Relaxed point defects in GeNaLa3S3 (I4132)

Each is one defect in a periodic cell, named by the atoms that it adds and removes. Nearby atoms may have rearranged, and its site needn't be the most stable one. Unless it was free, the lattice is the bulk crystal's, which may come from another functional.

One Ge vacancy (Ge7La24Na8S24, charge +4), loosely relaxed in r2SCAN:
63
Lattice="0 0 -12.0401 0 12.0401 0 12.0401 0 0" pbc="T T T"
S 7.523 1.522 -10.551
La 1.569 4.733 -10.571
La 10.479 7.568 -10.578
La 1.532 10.313 -10.606
Na 7.52 10.473 -10.552
La 10.306 1.441 -10.513
La 4.741 1.48 -10.472
S 4.488 4.388 -10.524
Ge 10.649 4.405 -10.537
La 7.483 4.562 -10.5
S 1.487 7.524 -10.519
Na 4.573 7.53 -10.523
S 7.569 7.478 -10.534
S 4.421 10.633 -10.536
S 10.669 10.566 -10.541
S 1.509 4.49 -7.666
S 4.375 1.511 -7.557
S 10.624 1.506 -7.624
Ge 10.571 7.524 -7.565
La 4.566 10.537 -7.553
Ge 1.502 10.652 -7.645
Na 7.531 1.525 -7.463
Na 4.532 4.535 -7.501
La 10.535 4.489 -7.469
S 7.588 4.557 -7.539
La 1.543 7.486 -7.469
La 7.482 7.54 -7.539
S 4.503 7.588 -7.493
S 7.522 10.531 -7.52
La 10.479 10.564 -7.526
La 1.47 1.574 -7.296
La 4.559 1.547 -4.559
La 7.531 4.504 -4.558
S 1.502 7.571 -4.56
S 10.545 10.502 -4.577
S 1.516 1.49 -4.513
S 7.473 1.506 -4.467
Na 10.47 1.495 -4.516
S 10.524 4.529 -4.516
Na 1.518 4.577 -4.514
La 4.497 7.487 -4.517
Ge 7.523 7.526 -4.512
La 10.547 7.524 -4.478
La 1.466 10.485 -4.478
Ge 4.479 10.575 -4.515
La 7.566 10.551 -4.53
S 4.551 4.508 -4.447
La 1.437 1.538 -1.727
La 7.567 1.474 -1.551
La 10.559 4.51 -1.561
Na 1.489 7.512 -1.57
Ge 7.522 4.487 -1.473
La 4.485 4.564 -1.49
S 4.525 7.526 -1.519
S 10.498 7.461 -1.498
La 7.519 7.57 -1.489
La 4.511 10.483 -1.48
Na 10.508 10.511 -1.528
S 7.46 10.551 -1.545
S 1.5 10.675 -1.48
Ge 4.399 1.505 -1.394
S 10.559 1.499 -1.379
S 1.502 4.429 -1.419

One Ge vacancy (Ge7La24Na8S24, charge +2), relaxed in r2SCAN:
63
Lattice="0 0 -12.0401 0 12.0401 0 12.0401 0 0" pbc="T T T"
S 7.523 1.522 -10.551
S 4.498 4.432 -10.554
La 10.52 7.563 -10.569
La 1.505 10.443 -10.565
La 4.605 1.502 -10.506
La 10.442 1.476 -10.532
La 7.484 4.528 -10.501
Ge 10.584 4.467 -10.537
La 1.531 4.609 -10.543
S 1.492 7.527 -10.525
Na 4.53 7.522 -10.531
S 7.573 7.478 -10.537
Na 7.53 10.517 -10.541
S 4.434 10.618 -10.538
S 10.622 10.553 -10.518
S 10.612 1.507 -7.607
S 1.484 4.5 -7.616
La 7.486 7.531 -7.55
La 4.553 10.537 -7.557
Ge 1.502 10.587 -7.576
S 4.424 1.489 -7.544
Na 7.523 1.513 -7.508
Na 4.51 4.518 -7.523
La 10.532 4.491 -7.485
S 7.572 4.555 -7.53
La 1.536 7.486 -7.513
Ge 10.548 7.527 -7.541
S 4.508 7.574 -7.489
S 7.523 10.517 -7.507
La 10.493 10.566 -7.525
La 1.499 1.536 -7.433
La 4.525 1.538 -4.555
La 7.527 4.497 -4.552
S 1.503 7.575 -4.565
S 10.538 10.5 -4.563
S 1.513 1.495 -4.517
S 7.473 1.509 -4.468
Na 10.513 1.504 -4.505
Na 1.508 4.536 -4.523
S 4.552 4.51 -4.468
S 10.511 4.539 -4.517
La 4.491 7.487 -4.514
Ge 7.524 7.529 -4.516
La 10.556 7.524 -4.478
La 1.47 10.525 -4.473
Ge 4.499 10.55 -4.517
La 7.56 10.563 -4.523
La 1.474 1.511 -1.597
Ge 4.463 1.508 -1.457
La 7.562 1.472 -1.517
Ge 7.524 4.502 -1.492
La 10.561 4.517 -1.549
La 4.486 4.559 -1.504
Na 1.501 7.523 -1.526
S 4.537 7.528 -1.528
S 10.496 7.479 -1.5
La 7.52 7.561 -1.485
La 4.516 10.496 -1.481
S 7.477 10.541 -1.545
Na 10.519 10.533 -1.512
S 1.525 10.626 -1.488
S 10.548 1.525 -1.422
S 1.503 4.44 -1.43

One Ge vacancy (Ge7La24Na8S24, charge +3, atomic moments summing to 0.3 μB), loosely relaxed in r2SCAN:
63
Lattice="0 0 -12.0401 0 12.0401 0 12.0401 0 0" pbc="T T T"
S 7.523 1.523 -10.552
La 1.54 4.67 -10.556
La 10.491 7.569 -10.569
La 1.517 10.373 -10.575
La 4.673 1.496 -10.502
La 10.375 1.472 -10.526
S 4.487 4.409 -10.542
Ge 10.607 4.447 -10.536
La 7.481 4.555 -10.508
S 1.489 7.523 -10.518
Na 4.555 7.529 -10.53
S 7.564 7.485 -10.535
Na 7.519 10.491 -10.547
S 4.424 10.63 -10.535
S 10.648 10.567 -10.527
S 4.397 1.496 -7.556
S 10.622 1.505 -7.619
S 1.495 4.49 -7.645
Ge 10.557 7.524 -7.551
Ge 1.502 10.613 -7.601
Na 7.529 1.519 -7.482
Na 4.526 4.528 -7.513
La 10.535 4.491 -7.48
S 7.578 4.556 -7.539
La 1.534 7.486 -7.478
La 7.484 7.538 -7.541
S 4.503 7.576 -7.493
La 4.557 10.533 -7.55
S 7.523 10.526 -7.514
La 10.489 10.56 -7.523
La 1.488 1.545 -7.364
La 4.557 1.541 -4.558
La 7.528 4.501 -4.555
S 1.503 7.562 -4.552
S 10.543 10.505 -4.567
S 1.518 1.488 -4.513
S 7.483 1.505 -4.474
Na 10.49 1.502 -4.516
S 4.549 4.51 -4.461
S 10.517 4.536 -4.516
Na 1.51 4.557 -4.511
La 4.498 7.492 -4.516
Ge 7.524 7.525 -4.514
La 10.549 7.527 -4.48
La 1.471 10.488 -4.474
Ge 4.49 10.565 -4.515
La 7.561 10.552 -4.528
La 1.466 1.525 -1.659
La 7.565 1.479 -1.544
Ge 7.524 4.496 -1.485
La 10.558 4.51 -1.549
La 4.49 4.56 -1.5
Na 1.495 7.517 -1.548
S 4.53 7.526 -1.524
S 10.497 7.47 -1.498
La 7.517 7.566 -1.49
La 4.511 10.492 -1.482
S 7.468 10.55 -1.544
Na 10.513 10.517 -1.524
S 1.511 10.655 -1.479
Ge 4.44 1.506 -1.435
S 10.558 1.511 -1.398
S 1.504 4.433 -1.422

One La vacancy (Ge8La23Na8S24, charge -3), loosely relaxed in r2SCAN:
63
Lattice="0 0 -12.0401 0 12.0401 0 12.0401 0 0" pbc="T T T"
Ge 1.499 1.497 -10.594
S 7.515 1.55 -10.621
S 4.521 4.495 -10.563
S 1.47 7.512 -10.554
La 10.538 1.475 -10.472
La 1.538 4.486 -10.456
La 7.501 4.497 -10.49
Ge 10.521 4.528 -10.539
Na 4.499 7.529 -10.522
S 7.56 7.496 -10.548
La 10.558 7.554 -10.548
S 10.564 10.534 -10.513
La 1.51 10.56 -10.515
S 4.498 10.559 -10.544
Na 7.526 10.555 -10.522
La 4.474 1.512 -10.445
S 10.253 1.496 -7.604
S 1.469 4.651 -7.577
La 7.521 7.527 -7.562
La 4.517 10.598 -7.564
S 4.775 1.436 -7.538
Na 7.519 1.496 -7.54
Na 4.459 4.445 -7.529
La 10.646 4.398 -7.483
S 7.567 4.58 -7.526
La 1.553 7.513 -7.525
Ge 10.514 7.513 -7.524
S 4.549 7.555 -7.485
Ge 1.506 10.481 -7.535
S 7.524 10.459 -7.491
La 10.571 10.634 -7.52
Na 10.609 1.516 -4.588
La 4.396 1.556 -4.645
Na 1.5 4.435 -4.598
La 7.524 4.472 -4.564
S 7.47 1.511 -4.459
S 4.541 4.532 -4.488
S 10.497 4.547 -4.507
La 4.47 7.519 -4.535
Ge 7.522 7.526 -4.506
La 10.579 7.528 -4.514
S 1.501 7.569 -4.517
Ge 4.516 10.542 -4.514
S 10.524 10.509 -4.54
La 1.464 10.626 -4.545
La 7.542 10.584 -4.542
S 1.516 1.471 -4.383
La 1.458 1.512 -1.517
Ge 4.534 1.514 -1.525
La 7.53 1.474 -1.513
S 10.496 1.549 -1.478
S 1.502 4.524 -1.469
La 4.463 4.528 -1.503
Ge 7.521 4.53 -1.511
La 10.577 4.495 -1.523
Na 1.503 7.529 -1.508
S 4.549 7.528 -1.536
La 7.517 7.549 -1.486
S 10.488 7.495 -1.51
S 1.541 10.526 -1.525
La 4.491 10.53 -1.485
S 7.489 10.531 -1.548
Na 10.549 10.554 -1.499

One La vacancy (Ge8La23Na8S24, charge -1), loosely relaxed in r2SCAN:
63
Lattice="0 0 -12.0401 0 12.0401 0 12.0401 0 0" pbc="T T T"
La 1.509 10.378 -10.698
S 7.523 1.517 -10.609
S 1.47 7.443 -10.554
La 10.533 7.537 -10.569
S 4.515 10.512 -10.575
Na 7.524 10.502 -10.573
S 10.538 10.504 -10.56
S 4.522 4.451 -10.541
La 7.504 4.484 -10.494
Ge 10.556 4.492 -10.519
Na 4.542 7.506 -10.523
S 7.565 7.458 -10.546
Ge 1.523 1.28 -10.366
La 10.467 1.442 -10.448
La 4.573 1.459 -10.433
La 1.552 4.508 -10.4
Ge 1.479 10.708 -7.753
S 10.262 1.516 -7.587
S 1.503 4.771 -7.559
La 7.504 7.526 -7.554
La 1.538 7.618 -7.556
La 4.584 10.627 -7.596
La 10.475 10.647 -7.575
S 4.77 1.452 -7.524
Na 7.518 1.541 -7.497
La 10.647 4.409 -7.458
Na 4.46 4.463 -7.52
S 7.604 4.601 -7.52
S 4.527 7.618 -7.498
Ge 10.537 7.57 -7.538
S 7.518 10.465 -7.52
Na 10.592 1.524 -4.568
La 4.403 1.58 -4.629
Na 1.505 4.448 -4.586
La 7.525 4.481 -4.556
S 1.497 7.666 -4.586
S 10.523 10.534 -4.585
La 7.54 10.581 -4.556
S 4.539 4.543 -4.466
S 10.514 4.57 -4.496
La 4.472 7.525 -4.549
Ge 7.519 7.532 -4.512
La 10.568 7.556 -4.509
Ge 4.485 10.566 -4.549
La 1.454 10.681 -4.53
S 7.443 1.513 -4.436
S 1.504 1.481 -4.264
S 4.538 7.517 -1.552
S 1.529 10.527 -1.596
S 7.477 10.53 -1.583
Ge 4.506 1.502 -1.467
La 7.54 1.479 -1.51
La 4.476 4.529 -1.479
Ge 7.528 4.519 -1.499
La 10.577 4.489 -1.514
Na 1.495 7.499 -1.538
La 7.517 7.541 -1.494
S 10.493 7.483 -1.521
La 4.514 10.508 -1.503
Na 10.508 10.552 -1.526
La 1.465 1.482 -1.416
S 10.515 1.535 -1.421
S 1.51 4.454 -1.376

One La vacancy (Ge8La23Na8S24, charge -2, atomic moments summing to 0.5 μB), relaxed in r2SCAN:
63
Lattice="0 0 -12.0401 0 12.0401 0 12.0401 0 0" pbc="T T T"
S 7.516 1.535 -10.62
S 4.518 4.475 -10.557
S 1.466 7.491 -10.555
La 10.544 7.547 -10.555
La 1.51 10.481 -10.591
S 4.5 10.545 -10.552
Ge 1.505 1.424 -10.518
La 10.496 1.464 -10.459
La 7.504 4.495 -10.49
Ge 10.538 4.512 -10.53
Na 4.521 7.527 -10.52
S 7.559 7.483 -10.547
Na 7.526 10.531 -10.544
S 10.559 10.525 -10.528
La 4.524 1.49 -10.442
La 1.541 4.512 -10.441
S 10.26 1.508 -7.593
S 1.484 4.69 -7.574
La 7.513 7.521 -7.557
Ge 1.501 10.56 -7.611
La 4.555 10.614 -7.575
S 4.775 1.447 -7.532
Na 7.521 1.52 -7.519
Na 4.442 4.436 -7.533
La 10.636 4.411 -7.476
S 7.582 4.584 -7.521
Ge 10.522 7.539 -7.529
La 1.541 7.559 -7.535
S 4.536 7.587 -7.488
S 7.525 10.455 -7.501
La 10.529 10.641 -7.543
Na 10.602 1.518 -4.594
La 4.406 1.561 -4.629
Na 1.5 4.424 -4.611
La 7.524 4.479 -4.558
S 10.525 10.521 -4.56
S 7.462 1.512 -4.453
S 4.541 4.532 -4.482
S 10.506 4.557 -4.506
La 4.477 7.518 -4.537
Ge 7.523 7.53 -4.51
La 10.571 7.538 -4.505
S 1.501 7.61 -4.548
La 1.462 10.64 -4.524
Ge 4.5 10.552 -4.528
La 7.537 10.58 -4.544
S 1.514 1.469 -4.343
S 7.486 10.528 -1.559
La 1.465 1.502 -1.476
Ge 4.522 1.513 -1.499
La 7.533 1.474 -1.517
La 4.471 4.532 -1.498
Ge 7.525 4.523 -1.503
La 10.573 4.497 -1.521
Na 1.499 7.515 -1.524
S 4.546 7.526 -1.542
La 7.518 7.544 -1.491
S 10.49 7.49 -1.511
S 1.538 10.526 -1.544
La 4.505 10.523 -1.492
Na 10.53 10.554 -1.509
S 10.507 1.543 -1.446
S 1.505 4.492 -1.428

One interstitial S atom (Ge8La24Na8S25, charge -2), loosely relaxed in r2SCAN:
65
Lattice="0 0 -12.0401 0 12.0401 0 12.0401 0 0" pbc="T T T"
Ge 1.559 1.488 -10.589
La 10.545 1.48 -10.621
La 1.54 4.535 -10.552
S 4.518 4.484 -10.564
Ge 10.54 4.545 -10.582
S 7.558 7.458 -10.557
La 1.508 10.5 -10.56
S 4.473 10.546 -10.551
La 4.547 1.486 -10.509
S 7.529 1.534 -10.525
La 7.508 4.51 -10.506
S 1.478 7.513 -10.515
Na 4.525 7.527 -10.53
La 10.526 7.567 -10.547
Na 7.506 10.482 -10.54
S 10.577 10.543 -10.524
S 10.932 1.703 -7.93
Na 7.38 1.587 -7.658
S 7.379 10.243 -7.7
S 1.525 4.526 -7.584
La 7.487 7.472 -7.555
La 4.549 10.484 -7.551
La 1.59 1.534 -7.532
S 4.537 1.455 -7.529
Na 4.512 4.513 -7.525
S 7.561 4.49 -7.526
La 10.565 4.473 -7.52
La 1.521 7.497 -7.524
S 4.497 7.493 -7.485
Ge 10.538 7.509 -7.531
Ge 1.508 10.527 -7.531
La 10.43 10.669 -7.475
S 9.063 0.424 -6.003
S 1.527 7.486 -4.554
La 7.637 10.673 -4.577
S 1.482 1.454 -4.517
La 4.425 1.538 -4.515
Na 1.513 4.516 -4.519
S 4.495 4.529 -4.464
La 7.495 4.478 -4.521
S 10.504 4.478 -4.516
La 4.503 7.505 -4.512
Ge 7.526 7.509 -4.513
La 10.573 7.458 -4.488
La 1.471 10.481 -4.488
Ge 4.516 10.533 -4.508
Na 10.705 1.611 -4.359
S 10.689 10.222 -4.339
S 7.128 1.704 -4.139
La 1.481 1.489 -1.533
Ge 4.471 1.492 -1.461
S 10.535 1.532 -1.522
S 1.5 4.491 -1.482
La 4.477 4.541 -1.492
Ge 7.515 4.545 -1.462
La 10.55 4.506 -1.541
Na 1.495 7.528 -1.51
S 4.544 7.517 -1.524
S 10.501 7.452 -1.482
La 7.535 7.569 -1.497
La 4.523 10.501 -1.482
S 7.495 10.547 -1.526
Na 10.559 10.478 -1.507
S 1.559 10.552 -1.489
La 7.517 1.485 -1.434

One interstitial Ge atom (Ge9La24Na8S24, charge +2), loosely relaxed in r2SCAN:
65
Lattice="0 0 -12.0401 0 12.0401 0 12.0401 0 0" pbc="T T T"
La 1.543 10.348 -10.759
S 4.638 10.364 -10.742
Na 7.529 10.475 -10.656
La 4.642 1.446 -10.623
S 7.53 1.536 -10.609
S 4.518 4.442 -10.608
La 7.471 4.525 -10.559
Ge 10.552 4.523 -10.56
Na 4.562 7.499 -10.63
S 7.582 7.477 -10.586
La 10.51 7.583 -10.625
La 10.424 1.5 -10.525
La 1.551 4.611 -10.529
S 1.48 7.517 -10.527
S 10.628 10.55 -10.545
Ge 1.451 1.58 -10.381
Ge 2.663 0.231 -8.819
La 4.632 10.452 -7.657
Na 4.495 4.571 -7.581
S 7.516 4.59 -7.575
S 1.433 4.686 -7.559
S 4.495 7.547 -7.553
La 7.47 7.544 -7.602
Ge 10.564 7.629 -7.572
S 7.519 10.534 -7.57
La 10.406 10.634 -7.575
Na 7.482 1.547 -7.546
S 4.282 1.567 -7.523
S 10.364 1.576 -7.537
La 10.425 4.616 -7.53
La 1.53 7.57 -7.539
Ge 1.438 10.688 -7.5
La 1.071 1.936 -7.098
La 4.503 1.541 -4.572
La 7.512 4.495 -4.578
S 10.52 4.562 -4.56
La 4.489 7.495 -4.556
Ge 7.526 7.528 -4.579
S 1.492 7.616 -4.593
Ge 4.499 10.536 -4.611
S 10.528 10.533 -4.602
La 7.54 10.567 -4.569
S 7.453 1.512 -4.527
S 4.536 4.518 -4.514
La 10.543 7.567 -4.506
La 1.468 10.552 -4.454
S 1.494 1.497 -4.357
Na 10.406 1.516 -4.415
Na 1.497 4.664 -4.415
Ge 4.502 1.487 -1.55
La 7.576 1.481 -1.56
La 10.569 4.519 -1.57
Na 1.516 7.486 -1.566
S 4.533 7.495 -1.614
La 4.566 10.473 -1.556
S 7.53 10.546 -1.624
La 1.495 1.536 -1.475
Ge 7.53 4.512 -1.545
La 4.491 4.554 -1.537
S 10.5 7.49 -1.544
La 7.515 7.564 -1.528
Na 10.49 10.549 -1.545
S 1.541 10.593 -1.55
S 10.554 1.535 -1.432
S 1.507 4.481 -1.443

One interstitial Ge atom (Ge9La24Na8S24, charge +4), loosely relaxed in r2SCAN:
65
Lattice="0 0 -12.0401 0 12.0401 0 12.0401 0 0" pbc="T T T"
Ge 1.534 1.505 -10.553
La 10.528 1.496 -10.573
S 7.542 1.592 -10.623
La 1.544 4.548 -10.561
S 4.536 4.469 -10.562
Ge 10.531 4.553 -10.577
S 7.565 7.522 -10.558
La 10.568 7.582 -10.616
La 1.515 10.517 -10.597
Na 7.604 10.615 -10.552
La 4.564 1.521 -10.51
La 7.515 4.522 -10.513
S 1.471 7.532 -10.475
Na 4.49 7.5 -10.527
S 4.529 10.559 -10.549
S 10.62 10.555 -10.537
La 7.577 7.544 -7.698
La 4.569 10.625 -7.687
Na 7.567 1.529 -7.614
S 10.594 1.528 -7.581
S 1.487 4.546 -7.581
Na 4.541 4.482 -7.552
S 7.58 4.601 -7.576
S 7.628 10.613 -7.562
La 10.531 10.609 -7.6
S 4.505 1.474 -7.537
La 1.514 1.57 -7.521
La 10.555 4.473 -7.53
La 1.544 7.506 -7.548
Ge 10.527 7.548 -7.524
Ge 1.576 10.553 -7.519
S 4.527 7.546 -7.303
Ge 5.813 8.802 -5.513
La 4.498 1.525 -4.579
Na 1.355 4.345 -4.553
La 7.522 4.385 -4.64
S 10.457 4.567 -4.552
S 10.583 10.48 -4.577
S 1.563 1.432 -4.528
S 7.475 1.53 -4.516
Na 10.621 1.587 -4.544
S 4.559 4.374 -4.492
Ge 7.411 7.459 -4.484
La 10.535 7.504 -4.51
S 1.325 7.569 -4.538
Ge 4.509 10.437 -4.479
La 1.407 10.551 -4.505
La 7.803 10.795 -4.498
La 3.984 7.051 -4.102
Ge 4.542 1.432 -1.569
La 10.614 4.542 -1.574
Ge 7.535 4.628 -1.622
S 7.536 10.584 -1.594
La 1.469 1.508 -1.539
La 7.59 1.5 -1.492
S 10.544 1.575 -1.512
S 1.543 4.512 -1.532
S 10.437 7.531 -1.547
S 1.613 10.571 -1.542
Na 10.567 10.558 -1.471
La 4.493 4.448 -1.417
S 4.512 7.49 -1.398
Na 1.374 7.561 -1.371
La 7.496 7.625 -1.375
La 4.556 10.471 -1.384

One interstitial Ge atom (Ge9La24Na8S24, charge -2), loosely relaxed in r2SCAN:
65
Lattice="0 0 -12.0401 0 12.0401 0 12.0401 0 0" pbc="T T T"
La 4.495 1.465 -10.571
S 7.487 1.543 -10.575
S 4.489 4.452 -10.595
La 7.48 4.545 -10.564
S 7.559 7.497 -10.575
S 4.455 10.524 -10.559
Ge 1.504 1.482 -10.55
La 10.498 1.457 -10.504
La 1.513 4.514 -10.516
Ge 10.508 4.495 -10.491
S 1.463 7.501 -10.497
Na 4.5 7.495 -10.546
La 10.524 7.536 -10.52
La 1.475 10.486 -10.541
Na 7.504 10.464 -10.527
S 10.536 10.524 -10.456
Na 6.962 1.91 -8.035
S 4.468 1.413 -7.556
S 10.951 1.482 -7.634
S 7.407 4.643 -7.639
La 7.491 7.492 -7.569
S 7.422 10.32 -7.609
La 4.532 10.47 -7.576
La 1.629 1.519 -7.505
S 1.47 4.497 -7.545
Na 4.476 4.581 -7.543
La 1.495 7.473 -7.503
S 4.483 7.508 -7.503
Ge 10.528 7.489 -7.496
Ge 1.493 10.5 -7.51
La 10.433 4.359 -7.414
La 10.424 10.633 -7.411
Ge 8.842 1.412 -6.261
La 7.636 4.357 -4.625
La 7.653 10.612 -4.625
S 1.588 1.436 -4.49
La 4.548 1.492 -4.55
Na 1.535 4.49 -4.503
S 4.587 4.465 -4.516
S 1.549 7.51 -4.536
La 4.534 7.451 -4.543
Ge 7.566 7.485 -4.536
La 10.591 7.491 -4.471
La 1.525 10.482 -4.487
Ge 4.568 10.496 -4.528
S 10.617 4.559 -4.417
S 10.639 10.416 -4.415
Na 10.826 1.442 -4.2
S 7.444 1.474 -4.139
S 4.557 7.488 -1.556
La 1.494 1.483 -1.513
Ge 4.508 1.465 -1.518
S 1.525 4.465 -1.458
La 4.502 4.506 -1.542
Ge 7.541 4.5 -1.54
La 10.577 4.495 -1.488
Na 1.506 7.498 -1.5
La 7.546 7.535 -1.525
S 10.517 7.469 -1.465
S 1.564 10.536 -1.488
La 4.552 10.472 -1.49
S 7.518 10.5 -1.549
Na 10.546 10.484 -1.483
La 7.543 1.432 -1.387
S 10.559 1.503 -1.422

One interstitial Ge atom (Ge9La24Na8S24, charge +3, atomic moments summing to 0.6 μB), loosely relaxed in r2SCAN:
65
Lattice="0 0 -12.0401 0 12.0401 0 12.0401 0 0" pbc="T T T"
Ge 1.539 1.511 -10.553
La 10.528 1.497 -10.566
S 7.547 1.584 -10.615
S 4.537 4.467 -10.557
La 1.548 4.55 -10.554
Ge 10.54 4.554 -10.57
S 7.57 7.518 -10.559
La 10.571 7.585 -10.612
La 1.524 10.515 -10.585
Na 7.609 10.615 -10.562
La 4.568 1.519 -10.506
La 7.515 4.52 -10.51
S 1.482 7.532 -10.479
Na 4.498 7.501 -10.524
S 4.53 10.56 -10.548
S 10.625 10.557 -10.547
La 7.586 7.587 -7.68
La 4.598 10.628 -7.671
Na 7.595 1.539 -7.611
S 10.616 1.542 -7.578
S 1.489 4.544 -7.575
S 7.584 4.613 -7.566
La 10.544 10.615 -7.597
S 7.67 10.672 -7.629
S 4.519 1.488 -7.534
La 1.523 1.567 -7.518
Na 4.544 4.48 -7.548
La 10.557 4.485 -7.525
La 1.541 7.509 -7.543
Ge 10.546 7.559 -7.529
Ge 1.579 10.554 -7.524
S 4.51 7.522 -7.312
Ge 5.792 8.805 -5.595
La 4.5 1.5 -4.573
La 7.508 4.412 -4.618
S 10.569 10.5 -4.573
La 7.759 10.762 -4.551
S 1.562 1.434 -4.525
S 7.486 1.53 -4.511
Na 10.608 1.58 -4.544
Na 1.36 4.364 -4.546
S 4.543 4.37 -4.481
S 10.45 4.576 -4.545
Ge 7.38 7.458 -4.481
La 10.502 7.518 -4.52
S 1.317 7.559 -4.528
Ge 4.48 10.421 -4.473
La 1.413 10.543 -4.5
La 4.017 7.086 -4.107
Ge 4.545 1.426 -1.563
La 10.598 4.536 -1.569
Ge 7.527 4.583 -1.584
S 7.527 10.567 -1.612
La 1.472 1.5 -1.539
La 7.594 1.485 -1.491
S 10.549 1.571 -1.506
S 1.536 4.504 -1.522
S 10.434 7.525 -1.548
S 1.593 10.569 -1.53
Na 10.559 10.555 -1.475
La 4.49 4.436 -1.414
S 4.508 7.479 -1.38
Na 1.372 7.558 -1.378
La 7.493 7.597 -1.396
La 4.55 10.463 -1.393

One interstitial Ge atom (Ge9La24Na8S24, charge +1, atomic moments summing to 0.6 μB), loosely relaxed in r2SCAN:
65
Lattice="0 0 -12.0401 0 12.0401 0 12.0401 0 0" pbc="T T T"
La 1.468 10.283 -10.839
S 4.598 10.37 -10.716
S 7.52 1.533 -10.581
S 4.504 4.473 -10.587
Na 4.541 7.497 -10.604
S 7.574 7.476 -10.584
La 10.491 7.542 -10.623
Na 7.518 10.495 -10.635
S 10.576 10.523 -10.563
La 4.598 1.446 -10.509
Ge 1.416 1.535 -10.516
La 10.415 1.477 -10.535
La 7.458 4.523 -10.544
Ge 10.535 4.502 -10.55
La 1.542 4.572 -10.537
S 1.47 7.466 -10.537
Ge 2.51 0.14 -8.934
S 7.54 4.634 -7.566
S 1.447 4.659 -7.567
La 1.535 7.548 -7.553
La 7.451 7.57 -7.607
Ge 10.541 7.609 -7.572
S 7.512 10.545 -7.566
La 4.593 10.601 -7.641
La 10.406 10.62 -7.584
Na 7.489 1.563 -7.521
S 10.44 1.577 -7.524
Na 4.517 4.542 -7.537
La 10.435 4.6 -7.522
S 4.493 7.597 -7.548
Ge 1.404 10.593 -7.545
S 4.661 1.675 -7.406
La 1.185 1.901 -7.149
La 4.533 1.568 -4.561
La 7.501 4.502 -4.576
La 4.483 7.519 -4.572
Ge 7.523 7.544 -4.566
S 1.491 7.621 -4.601
S 10.527 10.534 -4.61
Ge 4.504 10.558 -4.585
La 7.548 10.587 -4.561
S 7.503 1.521 -4.469
S 4.524 4.557 -4.482
S 10.517 4.573 -4.546
La 10.544 7.576 -4.514
La 1.474 10.563 -4.503
S 1.489 1.507 -4.4
Na 10.444 1.528 -4.435
Na 1.487 4.657 -4.428
La 10.556 4.512 -1.566
Na 1.528 7.483 -1.605
S 4.531 7.507 -1.61
S 7.519 10.543 -1.612
S 1.519 10.573 -1.61
La 1.498 1.515 -1.511
Ge 4.513 1.506 -1.498
La 7.55 1.477 -1.535
La 4.483 4.546 -1.519
Ge 7.527 4.52 -1.534
S 10.507 7.487 -1.542
La 7.513 7.559 -1.521
La 4.558 10.5 -1.54
Na 10.502 10.56 -1.546
S 10.54 1.538 -1.439
S 1.498 4.469 -1.447

One interstitial Ge atom (Ge9La24Na8S24, charge -1, atomic moments summing to 0.5 μB), relaxed in r2SCAN:
65
Lattice="0 0 -12.0401 0 12.0401 0 12.0401 0 0" pbc="T T T"
S 7.502 1.528 -10.579
La 10.52 1.454 -10.6
S 4.496 4.459 -10.593
La 7.482 4.543 -10.564
S 7.56 7.493 -10.573
S 4.464 10.534 -10.55
Ge 1.526 1.474 -10.547
La 4.515 1.477 -10.543
La 1.521 4.513 -10.518
Ge 10.514 4.5 -10.51
S 1.468 7.495 -10.492
Na 4.509 7.502 -10.545
La 10.525 7.541 -10.528
La 1.482 10.477 -10.549
Na 7.518 10.475 -10.539
S 10.558 10.519 -10.472
Na 7.072 1.787 -7.935
S 10.844 1.474 -7.826
S 7.433 4.602 -7.636
La 7.481 7.508 -7.569
S 7.438 10.389 -7.602
La 4.531 10.47 -7.563
S 4.454 1.438 -7.549
La 1.57 1.504 -7.505
S 1.449 4.483 -7.549
Na 4.472 4.557 -7.541
La 1.492 7.463 -7.504
S 4.48 7.509 -7.502
Ge 10.513 7.489 -7.509
Ge 1.487 10.501 -7.504
La 10.448 4.369 -7.424
La 10.431 10.619 -7.426
Ge 9.019 1.441 -6.056
La 7.619 4.369 -4.616
La 7.629 10.613 -4.615
S 1.564 1.43 -4.488
La 4.462 1.493 -4.535
Na 1.524 4.517 -4.506
S 4.576 4.474 -4.502
S 1.547 7.499 -4.54
La 4.534 7.457 -4.54
Ge 7.563 7.486 -4.544
La 10.589 7.491 -4.478
La 1.513 10.453 -4.474
Ge 4.545 10.496 -4.527
S 10.613 4.574 -4.422
S 10.635 10.402 -4.422
S 7.246 1.47 -4.214
Na 10.942 1.454 -4.104
S 4.562 7.494 -1.553
S 7.516 10.518 -1.564
La 1.507 1.479 -1.496
Ge 4.505 1.474 -1.497
S 10.558 1.509 -1.451
S 1.525 4.465 -1.458
La 4.502 4.519 -1.53
Ge 7.542 4.498 -1.54
La 10.58 4.519 -1.501
Na 1.513 7.498 -1.499
La 7.545 7.54 -1.522
S 10.511 7.475 -1.478
S 1.571 10.539 -1.485
La 4.548 10.468 -1.488
Na 10.557 10.458 -1.481
La 7.543 1.453 -1.432
